Relaxed structures from a DFT study of these cases:
- F in place of one Zr atom 1.1 Å below the Si-terminated ZrSi2(021) surface; axes c < a < b
- F in place of one Zr atom 4.3 Å below the Si-terminated ZrSi2(021) surface; axes c < a < b
- F in place of one Zr atom 4.6 Å below the Si-terminated ZrSi2(021) surface; axes c < a < b

They can include metastable forms, forms that only their symmetry keeps from distorting, and reference structures, such as a clean host or a free molecule. Many lattices were held, and may come from another functional. Learned potentials proposed many of the starting structures, and made any amorphous part.

A slab (1 F, 32 Si and 15 Zr atoms), relaxed in rev-vdW-DF2 with the first 16 atoms held:
48
Lattice="8.4584 0 0 -1.6152 7.2137 0 0 0 25.7" pbc="T T F"
Si 7.926 1.775 5.5
Si 7.119 5.381 5.5
Si 4.59 1.028 5.852
Si 3.782 4.634 5.852
Zr 1.922 0.43 6.544
Zr 1.115 4.037 6.544
Zr 6.049 3.248 6.8
Zr 5.241 6.855 6.8
Si 3.381 2.651 7.493
Si 2.574 6.258 7.493
Si 0.045 1.904 7.844
Si -0.763 5.511 7.844
Si 6.331 1.417 8.789
Si 5.524 5.024 8.789
Si 2.995 0.67 9.141
Si 2.187 4.277 9.141
Zr 0.328 0.072 9.852
Zr -0.483 3.68 9.852
Zr 4.458 2.896 10.149
Zr 3.648 6.499 10.159
Si 1.81 2.298 10.764
Si 0.998 5.909 10.769
Si 6.872 1.541 11.137
Si 6.068 5.149 11.137
Si 4.736 1.059 12.148
Si 3.931 4.677 12.169
Si 1.421 0.296 12.432
Si 0.593 3.949 12.436
Zr 6.341 3.334 13.143
Zr 5.577 6.922 13.121
Zr 2.885 2.54 13.424
Zr 2.047 6.144 13.475
Si 0.07 1.92 13.751
Si -0.594 5.548 14.09
Si 5.375 1.182 14.527
Si 4.606 4.854 14.557
F 1.144 2.182 15.054
Si 3.24 0.714 15.479
Si 2.462 4.359 15.484
Si 6.581 6.989 15.836
Si 7.288 3.702 15.861
Zr 4.656 2.935 16.476
Zr 3.905 6.58 16.506
Zr 0.496 5.782 16.738
Si 7.098 1.589 16.942
Si 6.256 5.21 17.431
Si 3.185 0.886 17.772
Si 2.478 4.176 17.778

A slab (1 F, 32 Si and 15 Zr atoms), relaxed in rev-vdW-DF2 with the first 16 atoms held:
48
Lattice="8.4584 0 0 -1.6152 7.2137 0 0 0 25.7" pbc="T T F"
Si 7.926 1.775 5.5
Si 7.119 5.381 5.5
Si 4.59 1.028 5.852
Si 3.782 4.634 5.852
Zr 1.922 0.43 6.544
Zr 1.115 4.037 6.544
Zr 6.049 3.248 6.8
Zr 5.241 6.855 6.8
Si 3.381 2.651 7.493
Si 2.574 6.258 7.493
Si 0.045 1.904 7.844
Si -0.763 5.511 7.844
Si 6.331 1.417 8.789
Si 5.524 5.024 8.789
Si 2.995 0.67 9.141
Si 2.187 4.277 9.141
Zr 0.325 0.068 9.834
Zr -0.49 3.682 9.834
Zr 4.458 2.894 10.147
Zr 3.653 6.5 10.146
Si 1.788 2.296 10.777
Si 0.983 5.903 10.804
Si 6.913 1.55 11.145
Si 6.095 5.154 11.149
Si 4.755 1.057 12.119
Si 3.938 4.684 12.123
Si 1.398 0.308 12.429
Si 0.584 3.927 12.431
Zr 5.581 6.943 13.135
Zr 6.376 3.316 13.154
Zr 2.859 2.539 13.368
Zr 2.05 6.142 13.454
Si 0.247 1.952 14.142
Si -0.597 5.55 14.072
Si 5.255 1.168 14.465
Si 4.477 4.806 14.47
Si 3.008 0.812 15.436
Si 2.251 4.164 15.423
Si 6.633 7.099 15.734
Si 7.412 3.628 15.759
Zr 4.695 2.964 16.406
Zr 3.911 6.553 16.41
Zr 0.515 5.801 16.751
Si 7.147 1.597 17.032
Si 6.314 5.226 17.297
Si 3.318 0.889 17.728
Si 2.56 4.224 17.706
F 7.825 1.742 18.516

A slab (1 F, 32 Si and 15 Zr atoms), relaxed in rev-vdW-DF2 with the first 16 atoms held:
48
Lattice="8.4584 0 0 -1.6152 7.2137 0 0 0 25.7" pbc="T T F"
Si 7.926 1.775 5.5
Si 7.119 5.381 5.5
Si 4.59 1.028 5.852
Si 3.782 4.634 5.852
Zr 1.922 0.43 6.544
Zr 1.115 4.037 6.544
Zr 6.049 3.248 6.8
Zr 5.241 6.855 6.8
Si 3.381 2.651 7.493
Si 2.574 6.258 7.493
Si 0.045 1.904 7.844
Si -0.763 5.511 7.844
Si 6.331 1.417 8.789
Si 5.524 5.024 8.789
Si 2.995 0.67 9.141
Si 2.187 4.277 9.141
Zr 0.329 0.074 9.838
Zr -0.494 3.678 9.847
Zr 4.455 2.894 10.147
Zr 3.651 6.497 10.192
Si 1.007 5.91 10.725
Si 1.823 2.306 10.864
Si 6.804 1.512 11.143
Si 6.014 5.145 11.14
Si 4.59 1.173 12.217
Si 3.867 4.517 12.233
Si 1.47 0.182 12.369
Si 0.609 4.056 12.374
Zr 6.429 3.345 13.12
Zr 5.613 6.928 13.147
Si 0.253 1.94 13.437
Zr 2.105 6.152 13.47
Si -0.574 5.562 14.095
Si 5.428 1.242 14.51
Si 4.683 4.81 14.549
F 1.419 2.204 14.664
Si 3.408 0.743 15.542
Si 2.604 4.379 15.514
Si 7.469 3.605 15.847
Si 6.718 7.128 15.86
Zr 4.056 6.586 16.533
Zr 4.811 2.976 16.579
Zr 0.584 5.796 16.619
Zr 1.45 2.208 16.86
Si 7.29 1.619 17.253
Si 6.437 5.216 17.353
Si 3.592 0.701 17.872
Si 2.73 4.488 17.853

A slab (1 F, 32 Si and 15 Zr atoms), relaxed in rev-vdW-DF2 with the first 16 atoms held:
48
Lattice="8.4584 0 0 -1.6152 7.2137 0 0 0 25.7" pbc="T T F"
Si 7.926 1.775 5.5
Si 7.119 5.381 5.5
Si 4.59 1.028 5.852
Si 3.782 4.634 5.852
Zr 1.922 0.43 6.544
Zr 1.115 4.037 6.544
Zr 6.049 3.248 6.8
Zr 5.241 6.855 6.8
Si 3.381 2.651 7.493
Si 2.574 6.258 7.493
Si 0.045 1.904 7.844
Si -0.763 5.511 7.844
Si 6.331 1.417 8.789
Si 5.524 5.024 8.789
Si 2.995 0.67 9.141
Si 2.187 4.277 9.141
Zr 0.325 0.077 9.837
Zr -0.476 3.656 9.83
Zr 4.466 2.905 10.131
Zr 3.648 6.492 10.177
Si 1.831 2.22 10.742
Si 0.979 5.921 10.798
Si 6.822 1.506 11.15
Si 6.117 5.172 11.156
Si 4.571 1.164 12.159
Si 4.04 4.642 12.185
Si 0.297 4.086 12.349
Si 1.414 0.452 12.502
F 1.837 3.768 13.074
Zr 6.362 3.303 13.156
Zr 5.558 6.958 13.168
Zr 2.032 6.168 13.441
Si -0.664 5.583 14.093
Si 0.144 1.864 14.235
Si 5.235 1.227 14.482
Si 4.55 4.823 14.527
Si 3.011 0.887 15.247
Si 2.454 4.351 15.532
Si 7.381 3.622 15.834
Si 8.192 0.001 15.883
Zr 4.676 2.979 16.522
Zr 3.886 6.615 16.489
Zr 0.459 5.826 16.628
Zr 1.233 2.255 16.774
Si 7.065 1.671 17.328
Si 6.286 5.252 17.35
Si 3.381 0.774 17.637
Si 2.613 4.5 17.857

A slab (1 F, 32 Si and 15 Zr atoms), relaxed in rev-vdW-DF2 with the first 16 atoms held:
48
Lattice="8.4584 0 0 -1.6152 7.2137 0 0 0 25.7" pbc="T T F"
Si 7.926 1.775 5.5
Si 7.119 5.381 5.5
Si 4.59 1.028 5.852
Si 3.782 4.634 5.852
Zr 1.922 0.43 6.544
Zr 1.115 4.037 6.544
Zr 6.049 3.248 6.8
Zr 5.241 6.855 6.8
Si 3.381 2.651 7.493
Si 2.574 6.258 7.493
Si 0.045 1.904 7.844
Si -0.763 5.511 7.844
Si 6.331 1.417 8.789
Si 5.524 5.024 8.789
Si 2.995 0.67 9.141
Si 2.187 4.277 9.141
Zr 0.286 0.059 9.848
Zr -0.481 3.677 9.816
Zr 4.47 2.877 10.121
Zr 3.633 6.505 10.152
Si 1.809 2.303 10.776
Si 0.96 5.917 10.777
Si 6.056 5.069 11.119
Si 6.915 1.657 11.225
Si 3.987 4.621 12.138
Si 4.832 1.12 12.21
Si 1.359 0.328 12.426
Si 0.631 3.837 12.361
Zr 5.524 6.928 13.128
Zr 2.832 2.506 13.418
Zr 2.05 6.105 13.364
F 6.861 4.75 13.638
Si 0.081 2.025 14.046
Si -0.477 5.916 14.233
Si 5.549 1.404 14.505
Si 4.444 4.692 14.466
Si 3.293 0.683 15.382
Si 2.31 4.289 15.394
Si 6.572 7.154 15.818
Si 7.39 3.343 16.058
Zr 3.886 6.515 16.416
Zr 4.649 2.911 16.518
Zr 1.285 2.111 16.642
Zr 0.455 5.753 16.731
Si 6.262 5.125 17.204
Si 7.144 1.417 17.498
Si 3.419 0.712 17.733
Si 2.593 4.34 17.73

A slab (1 F, 32 Si and 15 Zr atoms), relaxed in rev-vdW-DF2 with the first 16 atoms held:
48
Lattice="8.4584 0 0 -1.6152 7.2137 0 0 0 25.7" pbc="T T F"
Si 7.926 1.775 5.5
Si 7.119 5.381 5.5
Si 4.59 1.028 5.852
Si 3.782 4.634 5.852
Zr 1.922 0.43 6.544
Zr 1.115 4.037 6.544
Zr 6.049 3.248 6.8
Zr 5.241 6.855 6.8
Si 3.381 2.651 7.493
Si 2.574 6.258 7.493
Si 0.045 1.904 7.844
Si -0.763 5.511 7.844
Si 6.331 1.417 8.789
Si 5.524 5.024 8.789
Si 2.995 0.67 9.141
Si 2.187 4.277 9.141
Zr 0.275 0.057 9.832
Zr -0.49 3.674 9.809
Zr 4.461 2.895 10.13
Zr 3.641 6.498 10.143
Si 0.974 5.924 10.742
Si 1.777 2.279 10.757
Si 6.859 1.611 11.183
Si 6.139 5.031 11.23
Si 4.75 1.116 12.154
Si 3.985 4.64 12.17
Si 0.589 4.024 12.303
Si 1.305 0.322 12.406
Zr 5.468 6.864 13.108
Zr 2.749 2.56 13.391
Zr 1.987 6.145 13.371
F 7.282 2.849 13.842
Si -0.704 5.625 14.038
Si 0.195 1.832 14.127
Si 5.206 1.278 14.48
Si 4.626 4.688 14.515
Si 3.04 0.713 15.374
Si 2.33 4.347 15.377
Si 6.456 7.203 15.771
Si 7.19 3.614 16.386
Zr 3.749 6.573 16.429
Zr 4.512 2.936 16.544
Zr 0.307 5.783 16.618
Zr 1.154 2.201 16.696
Si 6.958 1.478 17.367
Si 6.069 5.396 17.457
Si 3.249 0.728 17.718
Si 2.462 4.421 17.717
